Relaxed structures: In0.8125Ga0.1875As/In0.625Al0.375As0.75Sb0.25 on In0.875Al0.125As(001)

Each layer is strained to the substrate's lattice, and an alloy is one quasirandom cell.

Bulk In0.625Al0.375As0.75Sb0.25, strained in its (001) plane (6 Al, 12 As, 10 In and 4 Sb atoms), relaxed in r2SCAN+rVV10:
32
Lattice="8.5334 0 0 0 8.5334 0 0 0 12.0828" pbc="T T T"
In 0.03 8.504 0.617
In 8.52 4.302 0.72
In 4.203 8.492 0.799
In 4.289 4.313 0.906
As 2.072 0.001 2.317
As 2.091 4.269 2.275
As 6.449 4.376 2.384
Sb 6.435 8.435 2.433
In 2.116 2.178 3.833
In 2.114 6.358 3.832
In 6.41 2.252 3.936
Al 6.415 6.265 3.94
As 4.341 6.263 5.317
As 8.455 6.255 5.321
As 0.033 2.258 5.43
As 4.23 2.253 5.43
In 0.038 8.494 6.713
Al 0.001 4.292 6.819
Al 4.272 4.295 6.845
In 4.222 8.493 6.77
As 2.11 4.38 8.142
As 6.436 4.275 8.234
As 2.099 8.428 8.311
Sb 6.43 0.011 8.433
Al 2.031 6.35 9.647
In 2.06 2.19 9.662
Al 6.51 2.294 9.76
Al 6.507 6.258 9.755
Sb 4.236 6.35 11.132
As 0.033 6.351 11.125
As 8.468 2.184 11.232
Sb 4.346 2.182 11.253

A superlattice of the two layers (7 Al, 43 As, 5 Ga, 36 In and 5 Sb atoms), relaxed in r2SCAN:
96
Lattice="8.5334 0 0 0 8.5334 0 0 0 36.0395" pbc="T T T"
Ga 4.28 4.309 0.736
In 4.31 8.489 0.718
In 8.519 4.302 0.784
In 8.476 8.481 0.818
As 2.245 4.291 2.136
As 6.29 4.363 2.224
As 2.162 8.51 2.224
As 6.352 8.423 2.371
In 2.185 2.162 3.68
In 6.351 2.17 3.719
Ga 6.344 6.35 3.73
In 2.175 6.37 3.731
As 8.43 6.383 5.09
As 0.011 2.134 5.154
As 4.357 6.3 5.228
As 4.258 2.226 5.294
Ga 4.282 4.276 6.672
In 8.52 4.276 6.655
In 4.281 8.515 6.686
In 8.513 8.511 6.665
As 2.232 4.278 8.07
As 6.303 4.262 8.094
As 6.392 0.002 8.222
As 2.137 8.526 8.195
In 2.178 2.18 9.683
In 6.361 2.176 9.689
In 2.176 6.358 9.676
In 6.358 6.357 9.68
As 0.001 6.377 11.14
As 8.527 2.156 11.164
As 4.281 2.238 11.297
As 4.266 6.303 11.272
Ga 4.286 4.287 12.709
In 8.506 4.281 12.701
In 4.276 8.524 12.709
In 8.516 8.519 12.657
As 2.227 4.261 14.08
As 2.115 0.018 14.181
As 6.301 4.356 14.186
As 6.41 8.44 14.24
In 2.146 6.371 15.631
Ga 6.379 6.393 15.636
In 6.384 2.138 15.659
In 2.152 2.176 15.675
As 8.435 6.376 17.046
As 4.359 6.408 17.073
As 4.275 2.137 17.209
As 8.526 2.16 17.178
In 0.032 8.497 18.631
In 4.321 4.315 18.669
In 8.476 4.31 18.684
In 4.228 8.497 18.671
As 2.141 4.293 20.113
As 2.124 8.516 20.236
As 6.39 4.362 20.295
Sb 6.405 8.446 20.38
In 2.147 2.201 21.695
In 2.146 6.338 21.733
Al 6.392 6.256 21.845
In 6.387 2.261 21.866
As 8.46 6.248 23.192
As 4.345 6.258 23.245
As 0.053 2.265 23.294
As 4.215 2.257 23.353
In 0.041 8.496 24.586
Al 0.006 4.29 24.695
In 4.219 8.493 24.683
Al 4.27 4.294 24.759
As 2.101 4.38 26.03
As 6.448 4.274 26.117
As 2.088 8.427 26.205
Sb 6.442 0.012 26.328
In 2.058 2.193 27.55
Al 2.025 6.345 27.531
Al 6.519 2.304 27.647
Al 6.515 6.249 27.643
As 0.038 6.342 29.014
Sb 4.232 6.322 29.006
Sb 4.35 2.209 29.131
As 8.472 2.194 29.122
In 0.023 8.505 30.567
In 0.005 4.302 30.706
In 4.196 8.493 30.708
In 4.269 4.315 30.908
As 2.085 0.014 32.236
As 2.08 4.253 32.312
Sb 6.41 8.425 32.348
As 6.458 4.385 32.357
In 2.124 2.123 33.844
In 2.117 6.41 33.787
In 6.409 2.231 33.853
Al 6.411 6.288 33.894
As 4.341 6.289 35.266
As 8.451 6.398 35.254
As 8.524 2.119 35.382
As 4.278 2.239 35.394
